Relaxed surfaces of Ga6Te5Se (P-62m)

Miller indices refer to the conventional cell with roughly a = 7.0 Å, c = 16.8 Å. A slab's termination, or an adsorbate's site, needn't be the most stable one. Unless it was free, the lattice is the bulk crystal's, which may come from another functional.

A (0001) slab (12 Ga, 2 Se and 10 Te atoms), relaxed in r2SCAN+rVV10 with the first 12 atoms held:
24
Lattice="6.9681 0 0 -3.484 6.0345 0 0 0 27.5512" pbc="T T F"
Ga 2.197 0 10.776
Ga -1.098 1.903 10.776
Ga 2.386 4.132 10.776
Se 0 0 11.934
Te 3.484 2.012 11.99
Te 0 4.023 11.99
Te 4.651 0 15.442
Te 1.159 2.007 15.442
Te -2.326 4.028 15.442
Ga 2.327 0 16.719
Ga -1.164 2.015 16.719
Ga 2.32 4.019 16.719
Te 3.484 2.012 7.123
Te 0 4.023 7.123
Se 0 0 7.196
Ga 2.203 0 8.344
Ga -1.101 1.908 8.344
Ga 2.383 4.127 8.344
Ga 2.324 0 19.144
Ga -1.162 2.013 19.144
Ga 2.322 4.021 19.144
Te 4.646 0 20.422
Te 1.161 2.011 20.422
Te -2.323 4.024 20.422

A (10-12) slab (36 Ga, 6 Se and 30 Te atoms), relaxed in r2SCAN+rVV10:
72
Lattice="6.9681 0 0 0 20.6391 0 0 0 30.2179" pbc="T T F"
Te 4.817 2.423 6.859
Te 3.373 12.661 7.114
Ga 2.828 3.058 8.23
Ga 5.365 13.27 8.507
Te 1.143 1.116 8.635
Se 0.016 11.517 8.871
Ga 5.816 2.319 9.304
Ga 2.194 12.597 9.48
Ga 2.826 5.066 9.628
Te 4.806 6.59 9.785
Ga 5.366 15.273 9.919
Te 3.368 16.796 9.996
Te 4.686 0.092 10.337
Te 3.445 10.417 10.471
Ga 5.812 4.321 10.705
Ga 2.195 14.593 10.89
Ga 2.322 1.057 11.067
Ga 5.852 11.416 11.114
Te 1.152 5.338 11.602
Se 0.008 15.514 11.707
Te 1.17 19.503 12.022
Te 6.956 9.21 12.078
Ga 2.323 3.06 12.472
Ga 5.854 13.414 12.535
Ga 5.803 20.547 12.741
Ga 2.368 10.158 12.881
Te 4.674 4.087 13.147
Te 3.451 14.344 13.279
Se 3.465 8.104 13.716
Te 4.672 18.326 13.682
Ga 5.799 1.888 14.132
Ga 2.371 12.134 14.291
Ga 5.643 9.06 14.402
Ga 2.351 19.377 14.412
Te 1.174 2.921 14.861
Te 6.955 13.2 14.937
Te 6.955 6.905 15.281
Te 1.174 17.184 15.357
Ga 2.351 0.728 15.806
Ga 5.643 11.045 15.816
Ga 2.371 7.971 15.927
Ga 5.799 18.217 16.085
Te 4.672 1.779 16.536
Se 3.465 12.002 16.502
Te 3.451 5.762 16.939
Te 4.674 16.018 17.071
Ga 2.368 9.947 17.337
Ga 5.803 20.198 17.477
Ga 5.854 6.692 17.683
Ga 2.323 17.045 17.746
Te 6.956 10.895 18.14
Te 1.17 0.602 18.196
Se 0.008 4.592 18.511
Te 1.152 14.767 18.616
Ga 5.852 8.69 19.104
Ga 2.322 19.049 19.151
Ga 2.195 5.512 19.328
Ga 5.812 15.785 19.512
Te 3.445 9.688 19.747
Te 4.686 20.013 19.881
Te 3.368 3.31 20.221
Ga 5.366 4.832 20.299
Te 4.806 13.515 20.433
Ga 2.826 15.039 20.59
Ga 2.194 7.509 20.737
Ga 5.816 17.786 20.914
Se 0.016 8.588 21.347
Te 1.143 18.99 21.583
Ga 5.365 6.835 21.711
Ga 2.828 17.047 21.988
Te 3.373 7.444 23.104
Te 4.817 17.682 23.359

A (11-24) slab (48 Ga, 8 Se and 40 Te atoms), relaxed in r2SCAN+rVV10 with the first 39 atoms held:
96
Lattice="12.0691 0 0 0 21.7836 0 0 0 24.5504" pbc="T T F"
Te 0 5.372 10.322
Te 4.028 5.377 10.316
Te 8.041 5.377 10.316
Ga 6.035 14.626 10.299
Ga 6.035 3.648 10.397
Ga 2.015 3.652 10.391
Ga 10.054 3.652 10.391
Ga 1.903 14.505 10.444
Ga 10.167 14.505 10.444
Ga 0 10.528 11.421
Ga 0 21.339 11.523
Ga 4.019 21.344 11.518
Ga 8.05 21.344 11.518
Te 2.012 8.771 11.633
Te 10.058 8.771 11.633
Ga 4.132 10.407 11.566
Ga 7.937 10.407 11.566
Se 6.035 8.814 11.669
Se 0 14.693 12.029
Te 4.023 14.736 12.065
Te 8.046 14.736 12.065
Te 0 18.871 12.492
Te 4.028 18.876 12.486
Te 8.041 18.876 12.486
Te 2.007 3.149 12.993
Te 6.035 3.143 13
Te 10.062 3.149 12.993
Ga 0 12.397 12.977
Ga 0 1.419 13.074
Ga 4.019 1.423 13.069
Ga 8.05 1.423 13.069
Ga 4.132 12.276 13.122
Ga 7.937 12.276 13.122
Ga 6.035 8.299 14.099
Ga 1.903 8.178 14.244
Ga 10.167 8.178 14.244
Ga 2.015 19.115 14.196
Ga 6.035 19.11 14.201
Ga 10.054 19.115 14.196
Te 2.012 6.063 6.495
Te 6.035 6.065 6.493
Te 10.057 6.063 6.495
Te 0 2.259 7.137
Te 4.023 2.259 7.13
Te 8.046 2.259 7.13
Ga 0 4.99 7.633
Ga 4.023 4.985 7.628
Ga 8.046 4.985 7.628
Te 2.042 16.163 8.53
Te 10.027 16.163 8.53
Ga 2.015 1.891 8.778
Ga 6.035 1.894 8.775
Ga 10.054 1.891 8.778
Te 4.003 10.781 8.838
Te 8.066 10.781 8.838
Se 6.035 16.436 8.809
Se 0 10.861 8.887
Ga 0 18.002 9.243
Ga 4.057 18.082 9.209
Ga 8.012 18.082 9.209
Ga 6.035 12.402 9.311
Ga 1.905 12.269 9.495
Ga 10.164 12.269 9.495
Te 2.007 21.175 9.778
Te 6.035 21.185 9.777
Te 10.062 21.175 9.778
Te 4.026 6.622 14.526
Te 8.043 6.622 14.526
Se 0 6.699 14.652
Te 2.009 12.527 14.725
Se 6.035 12.476 14.674
Te 10.06 12.527 14.725
Ga 6.035 21.354 15.097
Ga 6.035 10.171 15.638
Te 2.098 16.901 15.649
Te 9.971 16.901 15.649
Te 0 0.852 15.829
Te 3.999 1.051 15.788
Te 8.07 1.051 15.788
Ga 1.921 10.048 15.757
Ga 10.148 10.048 15.757
Ga 2.084 21.021 15.759
Ga 9.985 21.021 15.759
Te 6.035 18.163 16.618
Ga 0 18.542 16.659
Ga 3.253 19.006 16.944
Ga 8.816 19.006 16.944
Ga 0 7.31 17.124
Ga 4.109 7.274 17.164
Ga 7.96 7.274 17.164
Se 0 9.843 17.274
Te 4.025 9.986 17.357
Te 8.044 9.986 17.357
Se 6.035 6.378 18.189
Te 2.035 6.274 18.291
Te 10.034 6.274 18.291

A (10-13) slab (36 Ga, 6 Se and 30 Te atoms), relaxed in r2SCAN+rVV10 with the first 44 atoms held:
72
Lattice="6.9681 0 0 3.484 24.6587 0 0 0 30.8434" pbc="T T F"
Ga 5.804 19.354 11.85
Te 8.127 13.888 11.863
Se 3.484 8.549 12.023
Ga 5.87 3.078 12.193
Ga 2.386 6.366 12.464
Se 6.968 0.895 12.634
Ga 5.804 14.749 12.807
Te 8.127 20.215 12.794
Te 4.643 12.404 13.235
Ga 9.295 17.874 13.218
Te 6.968 7.11 13.43
Ga 2.197 1.681 13.484
Ga 5.87 4.729 13.978
Te 6.968 24.039 13.959
Ga 2.32 13.278 14.167
Te 4.651 18.742 14.156
Te 8.135 10.93 14.598
Ga 5.804 16.395 14.587
Ga 5.87 0.284 14.776
Te 3.484 5.634 14.796
Ga 2.197 3.332 15.27
Te 3.484 22.562 15.325
Ga 5.811 11.798 15.536
Te 8.127 17.269 15.519
Ga 2.32 14.924 15.947
Te 4.643 9.457 15.96
Se 6.968 4.119 16.12
Ga 5.87 23.306 16.29
Ga 5.87 1.936 16.562
Se 6.968 21.123 16.731
Ga 2.32 10.318 16.904
Te 4.643 15.785 16.891
Te 1.159 7.973 17.333
Ga 5.811 13.444 17.316
Te 3.484 2.68 17.527
Ga 9.165 21.91 17.582
Ga 2.386 0.299 18.075
Te 3.484 19.608 18.056
Ga 5.804 8.847 18.265
Te 8.135 14.311 18.254
Te 4.651 6.5 18.695
Ga 2.32 11.964 18.684
Te 6.968 1.203 18.893
Ga 5.87 20.513 18.873
Te 6.855 6.605 7.006
Se 3.519 5.157 8.53
Ga 1.892 6.935 8.471
Te 8.267 17.186 9.105
Ga 5.7 6.095 9.332
Te 6.957 3.764 9.879
Ga 1.869 8.642 10.222
Ga 6.026 17.566 10.175
Te 4.622 15.383 10.449
Te 6.848 10.118 10.635
Ga 2.381 4.64 10.719
Ga 5.702 7.776 11.116
Te 3.49 2.283 11.232
Ga 9.237 16.279 11.391
Ga 9.236 23.535 19.378
Te 4.65 12.837 19.627
Ga 2.284 7.263 19.697
Ga 5.815 10.498 20.064
Te 1.325 4.835 20.153
Se 7.015 24.356 20.236
Ga 5.676 22.366 20.499
Ga 6.326 6.289 20.68
Te 8.159 11.301 20.998
Ga 2.296 8.898 21.521
Te 3.435 22.701 21.6
Te 4.61 9.914 22.416
Ga 6.302 7.943 22.471
Te 1.339 8.297 23.915
